Relaxed structures: CaP2N4

In CaP2N4, one P atom in 8 (site 2 of 2) was replaced by Mo or Sb. All runs used one cell of 28 atoms, in which the atoms and the lattice relaxed.

CaP2N4 (Cc), relaxed in HSE06:
{"group": "Cc", "cell": {"a": 6.927, "b": 11.527, "c": 5.324, "beta": 129.75}, "sites": [["Ca", "4a", 0.0015, 0.1305, 0.0046], ["N", "4a", 0.1055, 0.3448, 0.9348], ["N", "4a", 0.2325, 0.4367, 0.5947], ["N", "4a", 0.3189, 0.0081, 0.4736], ["N", "4a", 0.4681, 0.2621, 0.9054], ["P", "4a", 0.1898, 0.3148, 0.7112], ["P", "4a", 0.493, 0.0205, 0.3664]]}

CaP2N4 (Cc), relaxed in r2SCAN+D3(BJ):
{"group": "Cc", "cell": {"a": 6.846, "b": 11.415, "c": 5.302, "beta": 129.2}, "sites": [["Ca", "4a", 0.0008, 0.1293, 0.9946], ["N", "4a", 0.1019, 0.3425, 0.9335], ["N", "4a", 0.2338, 0.4385, 0.5958], ["N", "4a", 0.3146, 0.0079, 0.477], ["N", "4a", 0.4746, 0.2638, 0.9081], ["P", "4a", 0.1932, 0.3145, 0.713], ["P", "4a", 0.4903, 0.0213, 0.3687]]}

Mo substituting for P (site 2 of 2) in CaP2N4 (Cc), 1 in 8, spin-polarized, relaxed in HSE06:
28
Lattice="-7.202 -0.0026 -0.0588 0.1078 -5.862 3.9935 0.1107 5.9691 4.1401" pbc="T T T"
N -2.479 -0.131 0.12
P -4.067 -0.322 0.516
N -6.696 -0.649 1.518
Ca -1.644 -1.582 1.921
N -4.233 0.125 2.094
N -6.334 1.856 2.246
N -5.784 -2.967 2.431
P -5.808 0.288 2.519
N -1.75 2.875 2.472
Mo -4.176 -3.638 3.112
P -0.456 2.269 3.23
N -1.15 0.878 3.735
Ca -3.353 1.588 3.889
Ca 0.089 -4.464 4.007
N -5.942 -0.073 4.119
N -0.918 -1.684 4.287
N 0.041 3.273 4.398
N -4.491 4.075 4.438
N -3.465 -2.725 4.561
P -0.313 -0.175 4.624
P -5.949 3.853 5.22
P -2.19 -2.054 5.267
N -2.925 -0.669 5.734
Ca -5.14 -1.43 5.999
N -0.45 0.109 6.247
N -2.52 1.848 6.25
P -2.033 0.308 6.639
N -4.779 0.632 7.612

Mo substituting for P (site 2 of 2) in CaP2N4 (Cc), 1 in 8, spin-polarized, relaxed in PBEsol:
28
Lattice="-7.1343 0.003 -0.0791 0.1224 -5.7893 4.0297 0.1166 5.8896 4.1699" pbc="T T T"
N -2.409 -0.137 0.1
P -4.001 -0.324 0.496
N -6.639 -0.605 1.499
Ca -1.644 -1.506 1.99
N -4.14 0.127 2.083
N -6.255 1.88 2.246
N -5.767 -2.933 2.425
P -5.72 0.306 2.51
N -1.795 2.804 2.493
Mo -4.139 -3.576 3.105
P -0.474 2.235 3.25
N -1.143 0.812 3.743
Ca -3.342 1.531 3.992
Ca 0.08 -4.373 4.064
N -5.819 -0.066 4.121
N -0.855 -1.73 4.338
N -0.012 3.244 4.435
N -4.434 3.988 4.441
N -3.466 -2.677 4.584
P -0.262 -0.2 4.656
P -5.907 3.801 5.227
P -2.172 -2.043 5.304
N -2.886 -0.629 5.754
Ca -5.093 -1.425 6.057
N -0.369 0.094 6.286
N -2.434 1.866 6.303
P -1.957 0.315 6.682
N -4.721 0.614 7.654

Mo substituting for P (site 2 of 2) in CaP2N4 (Cc), 1 in 8, spin-polarized, relaxed in r2SCAN:
28
Lattice="-7.1189 -0.0018 -0.0734 0.1149 -5.8232 4.0369 0.1169 5.9281 4.1829" pbc="T T T"
N -2.409 -0.132 0.097
P -3.994 -0.326 0.501
N -6.624 -0.632 1.526
Ca -1.66 -1.534 2
N -4.136 0.116 2.086
N -6.239 1.862 2.262
N -5.765 -2.969 2.413
P -5.709 0.289 2.521
N -1.767 2.817 2.475
Mo -4.144 -3.605 3.123
P -0.465 2.252 3.255
N -1.133 0.847 3.774
Ca -3.348 1.548 3.993
Ca 0.047 -4.405 4.087
N -5.814 -0.067 4.13
N -0.861 -1.703 4.354
N 0.009 3.279 4.415
N -4.421 4.028 4.474
N -3.44 -2.671 4.572
P -0.265 -0.181 4.669
P -5.896 3.823 5.245
P -2.164 -2.046 5.316
N -2.877 -0.651 5.793
Ca -5.104 -1.43 6.087
N -0.379 0.103 6.295
N -2.441 1.856 6.327
P -1.961 0.309 6.699
N -4.717 0.617 7.694

Mo substituting for P (site 2 of 2) in CaP2N4 (Cc), 1 in 8, spin-polarized, relaxed in r2SCAN+D3(BJ):
28
Lattice="-7.0352 -0.002 -0.0843 0.1194 -5.7655 4.048 0.122 5.8692 4.1942" pbc="T T T"
N -2.351 -0.128 0.08
P -3.93 -0.33 0.487
N -6.548 -0.616 1.522
Ca -1.663 -1.489 2.046
N -4.052 0.108 2.072
N -6.149 1.861 2.261
N -5.73 -2.957 2.398
P -5.62 0.291 2.511
N -1.771 2.764 2.467
Mo -4.104 -3.565 3.116
P -0.467 2.228 3.259
N -1.118 0.819 3.779
Ca -3.331 1.519 4.037
Ca 0.021 -4.344 4.126
N -5.704 -0.059 4.121
N -0.82 -1.713 4.378
N -0.009 3.263 4.411
N -4.351 3.964 4.484
N -3.413 -2.623 4.559
P -0.232 -0.187 4.678
P -5.833 3.779 5.245
P -2.14 -2.03 5.324
N -2.835 -0.631 5.802
Ca -5.058 -1.414 6.125
N -0.33 0.099 6.3
N -2.38 1.859 6.345
P -1.906 0.314 6.708
N -4.656 0.596 7.705

Sb substituting for P (site 2 of 2) in CaP2N4 (Cc), 1 in 8, relaxed in HSE06:
28
Lattice="-7.1374 -0.1055 -0.0698 0.0264 -5.812 4.0516 0.1994 5.9237 4.2022" pbc="T T T"
N -2.425 -0.157 0.095
P -3.998 -0.391 0.535
N -6.624 -0.775 1.534
Ca -1.611 -1.642 1.893
N -4.134 -0.057 2.153
N -5.826 -3.218 2.28
N -6.225 1.697 2.281
P -5.727 0.13 2.549
N -1.677 2.861 2.467
Sb -4.169 -3.601 3.211
P -0.396 2.266 3.255
N -4.954 -5.326 3.667
N -1.124 0.919 3.821
Ca -3.314 1.579 3.864
Ca -0.026 -4.424 4.105
N -5.907 -0.278 4.128
N -1.044 -1.678 4.285
N 0.132 3.323 4.359
N -4.32 3.955 4.492
P -0.341 -0.209 4.65
N -3.624 -2.723 4.823
P -5.799 3.708 5.235
P -2.264 -2.029 5.34
N -2.934 -0.605 5.82
Ca -5.17 -1.324 6.2
N -0.415 0.034 6.291
N -2.306 1.905 6.422
P -1.972 0.3 6.73

Sb substituting for P (site 2 of 2) in CaP2N4 (Cc), 1 in 8, relaxed in PBEsol:
28
Lattice="-7.099 -0.1212 -0.1071 0.0328 -5.7104 4.0949 0.2346 5.8155 4.2403" pbc="T T T"
N -2.383 -0.161 0.052
P -3.961 -0.399 0.492
N -6.591 -0.739 1.51
Ca -1.615 -1.531 1.965
N -4.056 -0.093 2.135
N -5.839 -3.226 2.231
N -6.149 1.708 2.287
P -5.654 0.128 2.536
N -1.703 2.797 2.522
Sb -4.154 -3.49 3.202
P -0.396 2.226 3.293
N -4.934 -5.235 3.676
N -1.104 0.837 3.822
Ca -3.292 1.501 3.974
N -5.801 -0.314 4.123
Ca -0.027 -4.317 4.165
N -0.976 -1.738 4.343
N 0.088 3.282 4.427
N -4.273 3.836 4.477
P -0.279 -0.25 4.688
N -3.607 -2.725 4.889
P -5.761 3.621 5.233
P -2.24 -2.021 5.39
N -2.893 -0.562 5.827
Ca -5.118 -1.327 6.257
N -0.339 0.019 6.333
N -2.217 1.924 6.456
P -1.902 0.309 6.767

Sb substituting for P (site 2 of 2) in CaP2N4 (Cc), 1 in 8, relaxed in r2SCAN:
28
Lattice="-7.0927 -0.1122 -0.0924 0.0323 -5.7592 4.0967 0.2176 5.8612 4.2368" pbc="T T T"
N -2.388 -0.156 0.06
P -3.96 -0.389 0.506
N -6.584 -0.758 1.538
Ca -1.625 -1.571 1.957
N -4.067 -0.077 2.14
N -5.817 -3.235 2.237
N -6.157 1.702 2.301
P -5.659 0.127 2.549
N -1.685 2.813 2.494
Sb -4.154 -3.539 3.216
P -0.398 2.242 3.288
N -4.927 -5.271 3.7
N -1.104 0.873 3.844
Ca -3.31 1.523 3.967
N -5.815 -0.294 4.135
Ca -0.045 -4.359 4.174
N -0.99 -1.712 4.346
N 0.102 3.307 4.402
N -4.281 3.895 4.497
P -0.293 -0.229 4.691
N -3.593 -2.73 4.869
P -5.765 3.66 5.245
P -2.239 -2.032 5.391
N -2.896 -0.592 5.855
Ca -5.136 -1.345 6.267
N -0.362 0.026 6.333
N -2.249 1.906 6.467
P -1.919 0.299 6.774

Sb substituting for P (site 2 of 2) in CaP2N4 (Cc), 1 in 8, relaxed in r2SCAN+D3(BJ):
28
Lattice="-7.0297 -0.1124 -0.1068 0.039 -5.6934 4.1081 0.2255 5.7893 4.2419" pbc="T T T"
P -3.915 -0.388 0.486
N -6.524 -0.735 1.533
Ca -1.626 -1.509 1.995
N -4 -0.085 2.124
N -5.786 -3.216 2.217
N -6.08 1.708 2.302
P -5.585 0.134 2.539
N -1.69 2.766 2.499
Sb -4.124 -3.484 3.202
P -0.4 2.216 3.295
N -4.884 -5.213 3.7
N -1.087 0.833 3.837
Ca -3.292 1.475 4.02
N -5.72 -0.292 4.124
Ca -0.056 -4.296 4.202
N -2.123 5.641 4.279
N -0.946 -1.729 4.366
N 0.079 3.279 4.413
N -4.232 3.827 4.49
P -0.258 -0.243 4.697
N -3.562 -2.71 4.864
P -5.718 3.61 5.237
P -2.214 -2.022 5.398
N -2.86 -0.575 5.848
Ca -5.09 -1.358 6.285
N -0.323 0.021 6.333
N -2.206 1.905 6.464
P -1.875 0.302 6.771
